Relaxed surfaces of BaSeTe2Ac7Sb5 (P4/mmm)

Miller indices refer to the conventional cell with roughly a = 4.8 Å, c = 26.9 Å. A slab's termination, or an adsorbate's site, needn't be the most stable one. Unless it was free, the lattice is the bulk crystal's, which may come from another functional.

A (001) slab with BaSe beyond the crystal's formula (Ac7Ba2Sb5Se2Te2), relaxed in r2SCAN+rVV10:
18
Lattice="4.7579 0 0 0 4.7579 0 0 0 42.6629" pbc="T T F"
Ba 0 0 7.885
Se 2.379 2.379 7.971
Te 0 0 11.216
Ac 2.379 2.379 11.196
Sb 2.379 2.379 14.514
Ac 0 0 14.649
Sb 0 0 17.952
Ac 2.379 2.379 17.956
Ac 0 0 21.331
Sb 2.379 2.379 21.331
Sb 0 0 24.711
Ac 2.379 2.379 24.707
Ac 0 0 28.014
Sb 2.379 2.379 28.149
Te 0 0 31.446
Ac 2.379 2.379 31.467
Se 2.379 2.379 34.692
Ba 0 0 34.778

A (001) slab with Se2 beyond the crystal's formula (Ac14Ba2Sb10Se4Te4), relaxed in r2SCAN+rVV10:
34
Lattice="4.7579 0 0 0 9.5158 0 0 0 42.6629" pbc="T T F"
Ba 0 0 7.602
Se 2.379 2.074 8.113
Se 2.379 7.441 8.113
Ac 2.379 2.397 10.906
Ac 2.379 7.118 10.906
Te 0 0 11.229
Te 0 4.758 11.195
Sb 2.379 2.377 14.504
Sb 2.379 7.139 14.504
Ac 0 0 14.59
Ac 0 4.758 14.579
Ac 2.379 2.38 17.928
Sb 0 4.758 17.948
Ac 2.379 7.136 17.928
Sb 0 0 17.953
Ac 0 0 21.333
Sb 2.379 2.379 21.331
Ac 0 4.758 21.33
Sb 2.379 7.137 21.331
Sb 0 0 24.715
Ac 2.379 2.378 24.735
Sb 0 4.758 24.709
Ac 2.379 7.138 24.735
Ac 0 0 28.083
Ac 0 4.758 28.073
Sb 2.379 2.381 28.159
Sb 2.379 7.135 28.159
Te 0 4.758 31.434
Te 0 0 31.468
Ac 2.379 2.361 31.757
Ac 2.379 7.155 31.757
Se 2.379 2.683 34.55
Se 2.379 6.832 34.55
Ba 0 4.758 35.06

A (001) slab with Ac7Ba3Sb5Se3 beyond the crystal's formula (Ac28Ba6Sb20Se6Te6), relaxed in r2SCAN+rVV10:
66
Lattice="4.7579 0 0 0 9.5158 0 0 0 69.5257" pbc="T T F"
Ba 0 4.758 7.934
Se 2.379 2.395 8.096
Se 2.379 7.121 8.096
Ba 0 0 8.284
Ac 2.379 2.329 11.241
Te 0 4.758 11.245
Ac 2.379 7.187 11.241
Sb 2.379 2.378 14.531
Sb 2.379 7.138 14.531
Ac 0 0 14.559
Ac 0 4.758 14.662
Sb 0 0 17.883
Ac 2.379 2.378 17.962
Sb 0 4.758 17.955
Ac 2.379 7.138 17.962
Ac 0 0 21.296
Sb 2.379 2.377 21.328
Ac 0 4.758 21.321
Sb 2.379 7.139 21.328
Sb 0 0 24.691
Ac 2.379 2.377 24.692
Sb 0 4.758 24.704
Ac 2.379 7.139 24.692
Ac 0 0 27.995
Ac 0 4.758 28.002
Sb 2.379 2.378 28.16
Sb 2.379 7.137 28.16
Te 0 0 31.396
Te 0 4.758 31.399
Ac 2.379 2.379 31.492
Ac 2.379 7.137 31.492
Ba 0 0 34.763
Se 2.379 2.379 34.763
Ba 0 4.758 34.763
Se 2.379 7.137 34.763
Ac 2.379 2.379 38.033
Ac 2.379 7.137 38.033
Te 0 0 38.13
Te 0 4.758 38.127
Sb 2.379 2.378 41.366
Sb 2.379 7.137 41.366
Ac 0 0 41.531
Ac 0 4.758 41.524
Sb 0 0 44.834
Ac 2.379 2.377 44.834
Sb 0 4.758 44.822
Ac 2.379 7.139 44.834
Ac 0 0 48.229
Sb 2.379 2.377 48.197
Ac 0 4.758 48.205
Sb 2.379 7.139 48.197
Sb 0 0 51.643
Ac 2.379 2.378 51.564
Sb 0 4.758 51.571
Ac 2.379 7.138 51.564
Ac 0 4.758 54.863
Ac 0 0 54.967
Sb 2.379 2.378 54.995
Sb 2.379 7.138 54.995
Ac 2.379 2.329 58.285
Te 0 4.758 58.28
Ac 2.379 7.187 58.285
Ba 0 0 61.241
Se 2.379 2.395 61.43
Se 2.379 7.121 61.43
Ba 0 4.758 61.592

A (001) slab with Ac4Se2Te4 beyond the crystal's formula (Ac18Ba2Sb10Se4Te8), relaxed in r2SCAN+rVV10:
42
Lattice="4.7579 0 0 0 9.5158 0 0 0 49.3805" pbc="T T F"
Te 0 0 7.896
Te 0 4.758 8
Ac 2.379 2.448 8.501
Ac 2.379 7.068 8.501
Ba 0 0 11.37
Se 2.379 2.213 11.392
Se 2.379 7.302 11.392
Ac 2.379 2.428 14.522
Te 0 4.758 14.467
Ac 2.379 7.087 14.522
Te 0 0 14.688
Sb 2.379 2.379 17.855
Sb 2.379 7.137 17.855
Ac 0 0 18.046
Ac 0 4.758 17.959
Sb 0 0 21.336
Ac 2.379 2.384 21.319
Sb 0 4.758 21.282
Ac 2.379 7.132 21.319
Ac 0 0 24.71
Sb 2.379 2.379 24.69
Ac 0 4.758 24.671
Sb 2.379 7.137 24.69
Sb 0 4.758 28.045
Sb 0 0 28.098
Ac 2.379 2.374 28.061
Ac 2.379 7.141 28.061
Ac 0 4.758 31.335
Ac 0 0 31.421
Sb 2.379 2.379 31.525
Sb 2.379 7.137 31.525
Te 0 4.758 34.693
Te 0 0 34.913
Ac 2.379 2.33 34.859
Ac 2.379 7.186 34.859
Se 2.379 2.544 37.989
Ba 0 4.758 38.01
Se 2.379 6.971 37.989
Ac 2.379 2.31 40.879
Ac 2.379 7.206 40.879
Te 0 0 41.38
Te 0 4.758 41.485

A (001) slab with Ac7Ba2Sb5Se2 beyond the crystal's formula (Ac14Ba3Sb10Se3Te2), relaxed in r2SCAN+rVV10:
32
Lattice="4.7579 0 0 0 4.7579 0 0 0 69.5257" pbc="T T F"
Se 2.379 2.379 8.28
Ba 0 0 8.488
Ac 2.379 2.379 11.323
Ac 0 0 14.598
Sb 2.379 2.379 14.58
Sb 0 0 17.906
Ac 2.379 2.379 17.985
Ac 0 0 21.316
Sb 2.379 2.379 21.34
Sb 0 0 24.702
Ac 2.379 2.379 24.7
Ac 0 0 28.003
Sb 2.379 2.379 28.164
Te 0 0 31.401
Ac 2.379 2.379 31.495
Ba 0 0 34.763
Se 2.379 2.379 34.763
Ac 2.379 2.379 38.03
Te 0 0 38.125
Sb 2.379 2.379 41.361
Ac 0 0 41.523
Sb 0 0 44.824
Ac 2.379 2.379 44.825
Ac 0 0 48.21
Sb 2.379 2.379 48.186
Ac 2.379 2.379 51.54
Sb 0 0 51.62
Ac 0 0 54.928
Sb 2.379 2.379 54.946
Ac 2.379 2.379 58.202
Ba 0 0 61.038
Se 2.379 2.379 61.245
